Relaxed structures from a DFT study of the reaction HCOOH* → CHOH* + O* on Rh(211) precovered with 1.7 hfac per nm²

They can include metastable forms and reference structures, such as a clean host or a free molecule. Learned potentials proposed many of the starting structures, and made any amorphous part.

A slab (C15F18H3O6Rh120), relaxed in rev-vdW-DF2 with the first 60 atoms held:
162
Lattice="13.4753 0 0 -2.6951 13.2031 0 0 0 27.5" pbc="T T F"
Rh 6.738 0 6
Rh -0.27 1.32 6
Rh 6.199 2.641 6
Rh -0.808 3.961 6
Rh 5.66 5.281 6
Rh -1.347 6.601 6
Rh 5.121 7.922 6
Rh -1.887 9.242 6
Rh 4.582 10.562 6
Rh -2.426 11.883 6
Rh 2.156 0.44 6.778
Rh 8.624 1.76 6.778
Rh 1.617 3.081 6.778
Rh 8.085 4.401 6.778
Rh 1.078 5.721 6.778
Rh 7.546 7.042 6.778
Rh 0.539 8.362 6.778
Rh 7.007 9.682 6.778
Rh 0 11.002 6.778
Rh 6.468 12.323 6.778
Rh 11.05 0.88 7.556
Rh 4.043 2.2 7.556
Rh 10.511 3.521 7.556
Rh 3.504 4.841 7.556
Rh 9.972 6.161 7.556
Rh 2.965 7.482 7.556
Rh 9.433 8.802 7.556
Rh 2.426 10.122 7.556
Rh 8.894 11.443 7.556
Rh 1.887 12.763 7.556
Rh 0 0 8.334
Rh 6.468 1.32 8.334
Rh -0.539 2.641 8.334
Rh 5.929 3.961 8.334
Rh -1.078 5.281 8.334
Rh 5.39 6.601 8.334
Rh -1.617 7.922 8.334
Rh 4.851 9.242 8.334
Rh -2.156 10.562 8.334
Rh 4.312 11.883 8.334
Rh 8.894 0.44 9.112
Rh 1.887 1.76 9.112
Rh 8.355 3.081 9.112
Rh 1.347 4.401 9.112
Rh 7.816 5.721 9.112
Rh 0.808 7.042 9.112
Rh 7.277 8.362 9.112
Rh 0.27 9.682 9.112
Rh 6.738 11.002 9.112
Rh -0.269 12.323 9.112
Rh 4.312 0.88 9.89
Rh 10.78 2.2 9.89
Rh 3.773 3.521 9.89
Rh 10.241 4.841 9.89
Rh 3.234 6.161 9.89
Rh 9.702 7.482 9.89
Rh 2.695 8.802 9.89
Rh 9.163 10.122 9.89
Rh 2.156 11.443 9.89
Rh 8.624 12.763 9.89
Rh 6.717 0 10.646
Rh 12.648 3.959 10.649
Rh 11.572 9.239 10.646
Rh 4.556 10.555 10.646
Rh 13.18 1.317 10.653
Rh 6.178 2.642 10.654
Rh 5.631 5.276 10.663
Rh 12.109 6.594 10.653
Rh 5.1 7.913 10.653
Rh 11.032 11.88 10.652
Rh 2.132 0.439 11.395
Rh 8.606 1.755 11.387
Rh 1.59 3.077 11.401
Rh 8.058 4.402 11.398
Rh 1.055 5.722 11.424
Rh 7.521 7.037 11.392
Rh 0.513 8.352 11.415
Rh 6.978 9.677 11.401
Rh -0.013 10.996 11.387
Rh 6.438 12.313 11.4
Rh 11.051 0.848 12.214
Rh 4.046 2.204 12.218
Rh 10.511 3.52 12.183
Rh 9.972 6.187 12.212
Rh 2.962 7.466 12.196
Rh 9.434 8.81 12.178
Rh 2.433 10.125 12.22
Rh 8.899 11.436 12.206
Rh 1.889 12.765 12.178
Rh 3.507 4.825 12.251
Rh 6.484 1.332 13.006
Rh 12.92 2.634 13.023
Rh 5.942 3.966 13.033
Rh -1.078 5.282 13.022
Rh 5.399 6.596 13.031
Rh 11.854 7.931 13.005
Rh 4.862 9.242 13.015
Rh -2.14 10.562 13.011
Rh 4.307 11.891 13.005
Rh -2.685 13.195 13.028
Rh 8.88 0.445 13.691
Rh 1.84 1.754 13.691
Rh 8.344 3.081 13.688
Rh 1.314 4.361 13.688
Rh 7.827 5.731 13.703
Rh 0.781 7.056 13.745
Rh 7.247 8.344 13.683
Rh 0.283 9.709 13.689
Rh 6.698 11.013 13.689
Rh -0.3 12.312 13.679
Rh 10.721 2.207 14.418
Rh 10.203 4.81 14.422
Rh 2.704 8.803 14.444
Rh 4.278 0.854 14.464
Rh 3.728 3.487 14.477
Rh 3.169 6.142 14.517
Rh 9.669 7.48 14.489
Rh 9.108 10.096 14.458
Rh 2.116 11.455 14.465
Rh 8.597 12.767 14.465
O 0.269 6.899 15.803
C 5.121 0.227 16.313
O 10.079 8.199 16.322
C 9.879 9.513 16.336
O 2.618 12.118 16.288
F 7.494 0.496 16.399
C 3.305 7.169 16.445
O 2.904 8.427 16.391
C 3.747 0.731 16.513
C 2.401 6.024 16.546
C 0.966 6.154 16.53
F -1.228 9.757 16.504
C 8.494 9.996 16.515
O 8.375 12.422 16.51
F 6.294 2.31 16.644
O 3.597 3.142 16.555
F 5.588 7.861 16.58
F 11.072 11.594 16.647
H 7.815 9.179 16.786
H 0.369 13.129 16.815
C 6.331 0.979 16.89
C 11.076 10.271 16.934
F 5.171 5.755 17.017
C 8.043 11.292 16.952
C 3.41 2.02 17.077
F 0.356 3.938 17.121
H 2.789 5.165 17.099
C 4.68 7.012 17.119
F 5.756 10.913 17.424
C 0.171 5.237 17.492
F 12.334 5.496 17.453
C 6.919 11.289 18.017
F 6.362 0.818 18.235
F 1.45 1.474 18.295
F 11.052 10.153 18.285
C 2.694 1.994 18.447
F 4.584 7.307 18.436
F 6.749 12.498 18.562
F 0.602 5.373 18.763
F 2.586 3.219 18.979
F 7.185 10.403 19.003
F 3.367 1.208 19.314
